Relaxed structures: Fd-3m LiGa(110) on Fm-3m Na2Te(111)

4 cells of LiGa(110) on 5 of Na2Te(111), with [1-10] along [1-21]; the film is strained by +4.0% and +1.9% in the plane and −1.0% along its normal. The learned potential PET-MAD placed the film on the substrate, for up to three pairs of terminations. DFT then relaxed up to 6 Å on each side of the interface, with the rest of the substrate held and the rest of the film rigid, and the same atoms of each slab alone.

The interface (48 Ga, 48 Li, 50 Na and 25 Te atoms), relaxed in r2SCAN+rVV10:
171
Lattice="0 8.8469 0 -12.7694 -4.4234 0 0 0 46.08" pbc="T T F"
Na -10.213 -2.946 6.677
Na -12.767 1.477 6.677
Na -7.659 1.477 6.677
Na -2.552 1.477 6.677
Na -5.106 5.901 6.677
Te -12.765 -1.472 7.547
Te -7.657 -1.472 7.547
Te -10.211 2.951 7.547
Te -5.104 2.951 7.547
Te -2.55 7.375 7.547
Na -12.762 -4.418 8.647
Na -10.208 0.006 8.647
Na -5.101 0.006 8.647
Na -7.655 4.429 8.647
Na -2.547 4.429 8.647
Na -7.666 -1.478 10.709
Na -10.22 2.946 10.709
Na -5.112 2.945 10.709
Na -0.004 2.945 10.709
Na -2.558 7.369 10.709
Te -10.216 0 11.758
Te -5.108 0 11.758
Te 0 0 11.758
Te -7.662 4.424 11.758
Te -2.554 4.423 11.758
Na -10.216 -2.949 12.801
Na -7.662 1.474 12.801
Na -2.554 1.474 12.801
Na -5.108 5.898 12.801
Na 0 5.898 12.801
Na -10.216 0 14.886
Na -5.108 0 14.886
Na 0 0 14.886
Na -7.662 4.424 14.886
Na -2.554 4.423 14.886
Te -10.216 -2.949 15.928
Te -7.662 1.474 15.928
Te -2.554 1.474 15.928
Te -5.108 5.898 15.928
Te 0 5.898 15.928
Na -7.662 -1.474 16.971
Na -10.216 2.949 16.971
Na -5.108 2.949 16.971
Na 0 2.949 16.971
Na -2.554 7.372 16.971
Na -10.216 -2.949 19.056
Na -7.662 1.474 19.056
Na -2.554 1.474 19.056
Na -5.108 5.898 19.056
Na 0 5.898 19.056
Te -7.662 -1.474 20.099
Te -10.216 2.949 20.099
Te -5.108 2.949 20.099
Te 0 2.949 20.099
Te -2.554 7.372 20.099
Na -5.101 0.002 21.044
Na -10.21 0.006 21.135
Na -12.765 4.419 21.114
Na -7.671 4.421 21.143
Na -2.569 4.413 21.16
Na -7.656 -1.494 23.187
Na -10.205 2.951 23.238
Na -5.155 2.979 23.206
Na -2.555 7.31 23.222
Na -0.002 2.972 23.252
Te -5.083 -0.015 24.091
Te -0.017 8.821 24.239
Te -10.178 0.04 24.278
Te -7.705 4.411 24.253
Te -2.63 4.417 24.34
Na -10.096 -2.831 25.29
Na -2.56 1.503 25.276
Na -7.516 1.5 25.403
Na -5.278 5.865 25.365
Na -0.061 5.737 25.483
Li -4.756 -0.177 26.68
Li -11.858 4.135 26.672
Li -10.354 -0.051 27.039
Li -3.207 4.303 27.22
Li -7.956 -2.245 28.322
Ga -4.789 2.111 28.325
Ga -11.275 -2.328 28.365
Ga -11.312 2.079 28.444
Ga -4.809 6.493 28.389
Li -1.6 2.009 28.536
Ga -6.192 4.3 28.503
Ga -0.098 4.312 28.467
Li -1.658 6.645 28.475
Li -7.971 2.057 28.56
Ga -6.35 -0.099 28.663
Li -9.802 4.298 28.718
Ga -12.478 4.317 29.131
Li -3.744 -0.11 29.242
Li -10.887 -0.119 30.206
Ga -8.116 -0.116 30.53
Ga -1.706 4.289 30.541
Ga -9.634 -2.404 30.578
Li -6.218 -2.106 30.614
Li -6.128 1.823 30.634
Ga -9.683 2.175 30.625
Ga -7.902 4.282 30.567
Li -4.648 4.307 30.552
Li -12.645 -2.265 30.675
Ga -1.644 -0.114 30.744
Li -12.704 2.026 30.697
Ga -3.26 2.096 30.698
Ga -3.256 6.519 30.682
Li -9.889 4.303 32.374
Li -3.537 -0.128 32.523
Li -8.045 -2.412 32.737
Li -9.603 -0.126 32.713
Ga -6.45 -0.125 32.749
Li -8.028 2.164 32.727
Ga -0.033 4.302 32.729
Ga -11.194 -2.311 32.84
Ga -11.208 2.047 32.848
Li -1.625 2.014 32.809
Ga -12.731 4.305 32.77
Ga -6.383 4.299 32.772
Li -3.165 4.298 32.77
Li -1.642 6.594 32.812
Ga -4.836 2.124 32.863
Ga -4.844 6.457 32.851
Ga -9.653 -2.345 34.971
Li -11.252 -0.133 34.962
Ga -8.021 -0.132 34.971
Li -4.867 -0.133 34.962
Ga -1.637 -0.132 34.971
Ga -9.653 2.079 34.971
Li -6.424 2.08 34.963
Ga -3.269 2.079 34.971
Li -0.04 2.08 34.963
Li -11.252 4.291 34.962
Ga -8.021 4.292 34.971
Li -4.867 4.291 34.962
Ga -1.637 4.292 34.971
Li -6.424 6.503 34.963
Ga -3.269 6.502 34.971
Li -0.04 6.503 34.963
Li -8.003 -2.341 37.061
Li -9.674 -0.13 37.066
Li -3.289 -0.13 37.066
Li -8.003 2.082 37.061
Li -1.619 2.082 37.061
Li -9.674 4.294 37.066
Li -3.289 4.294 37.066
Li -1.619 6.506 37.061
Ga -11.263 -2.342 37.189
Ga -6.415 -0.131 37.187
Ga -11.263 2.081 37.189
Ga -4.878 2.081 37.189
Ga -6.415 4.293 37.187
Ga -0.03 4.293 37.187
Ga -4.878 6.505 37.189
Ga -0.03 8.716 37.187
Ga -9.525 -2.343 39.239
Ga -8.149 -0.127 39.246
Ga -1.765 -0.127 39.246
Ga -9.525 2.08 39.239
Ga -3.14 2.08 39.239
Ga -8.149 4.296 39.246
Ga -1.765 4.296 39.246
Ga -3.14 6.504 39.239
Li -11.053 -0.13 39.475
Li -4.668 -0.13 39.475
Li -6.624 2.085 39.475
Li -0.24 2.085 39.475
Li -11.053 4.294 39.475
Li -4.668 4.294 39.475
Li -6.624 6.508 39.475
Li -0.24 6.508 39.475

The strained slab of Fd-3m LiGa(110) alone (48 Ga and 48 Li atoms), relaxed in r2SCAN+rVV10:
96
Lattice="0 8.8469 0 -12.7694 -4.4234 0 0 0 25.6" pbc="T T F"
Li -7.789 -2.337 7.067
Li -9.802 -0.13 7.067
Li -3.417 -0.13 7.065
Li -7.79 2.087 7.069
Li -1.406 2.087 7.068
Li -9.803 4.293 7.069
Li -3.416 4.293 7.068
Li -1.407 6.511 7.069
Ga -11.31 -2.342 7.431
Ga -12.666 -0.124 7.432
Ga -6.281 -0.125 7.431
Ga -11.31 2.082 7.429
Ga -4.924 2.081 7.429
Ga -12.666 4.299 7.432
Ga -6.279 4.299 7.432
Ga -4.923 6.505 7.429
Ga -9.549 -2.331 9.42
Ga -8.041 -0.136 9.42
Ga -1.657 -0.136 9.42
Ga -9.551 2.093 9.42
Ga -3.166 2.093 9.421
Ga -8.042 4.287 9.419
Ga -1.657 4.288 9.42
Ga -3.165 6.516 9.421
Li -11.122 -0.127 9.57
Li -4.737 -0.127 9.569
Li -6.467 2.084 9.569
Li -0.084 2.084 9.57
Li -11.123 4.298 9.571
Li -4.737 4.298 9.572
Li -6.468 6.507 9.568
Li -0.083 6.507 9.569
Ga -11.177 -2.348 11.686
Li -8.027 -2.339 11.697
Li -9.562 -0.131 11.697
Ga -6.414 -0.122 11.686
Li -3.179 -0.131 11.698
Ga -11.177 2.075 11.686
Li -8.028 2.083 11.696
Ga -4.792 2.075 11.686
Li -1.644 2.083 11.697
Li -9.562 4.293 11.697
Ga -6.415 4.301 11.686
Li -3.177 4.293 11.698
Ga -0.03 4.301 11.686
Ga -4.793 6.498 11.686
Li -1.642 6.507 11.697
Ga -0.03 8.725 11.686
Li -12.767 -2.341 13.877
Ga -9.611 -2.343 13.884
Li -11.21 -0.131 13.876
Ga -7.979 -0.13 13.885
Li -4.825 -0.131 13.876
Ga -1.595 -0.13 13.885
Li -12.767 2.082 13.877
Ga -9.611 2.081 13.884
Li -6.383 2.082 13.877
Ga -3.227 2.081 13.884
Li -11.21 4.292 13.876
Ga -7.979 4.293 13.885
Li -4.825 4.292 13.876
Ga -1.595 4.293 13.885
Li -6.383 6.505 13.877
Ga -3.227 6.504 13.884
Li -7.961 -2.339 15.975
Li -9.632 -0.128 15.98
Li -3.247 -0.128 15.98
Li -7.961 2.084 15.975
Li -1.577 2.084 15.975
Li -9.632 4.296 15.98
Li -3.247 4.296 15.98
Li -1.577 6.508 15.975
Ga -11.221 -2.34 16.102
Ga -12.758 -0.129 16.101
Ga -6.373 -0.129 16.101
Ga -11.221 2.083 16.102
Ga -4.836 2.083 16.102
Ga -12.758 4.295 16.101
Ga -6.373 4.295 16.101
Ga -4.836 6.507 16.102
Ga -9.483 -2.341 18.153
Ga -8.107 -0.125 18.16
Ga -1.723 -0.125 18.16
Ga -9.483 2.082 18.153
Ga -3.098 2.082 18.153
Ga -8.107 4.298 18.16
Ga -1.723 4.298 18.16
Ga -3.098 6.506 18.153
Li -11.011 -0.128 18.389
Li -4.626 -0.128 18.389
Li -6.582 2.087 18.389
Li -0.198 2.087 18.389
Li -11.011 4.296 18.389
Li -4.626 4.296 18.389
Li -6.582 6.51 18.389
Li -0.198 6.51 18.389
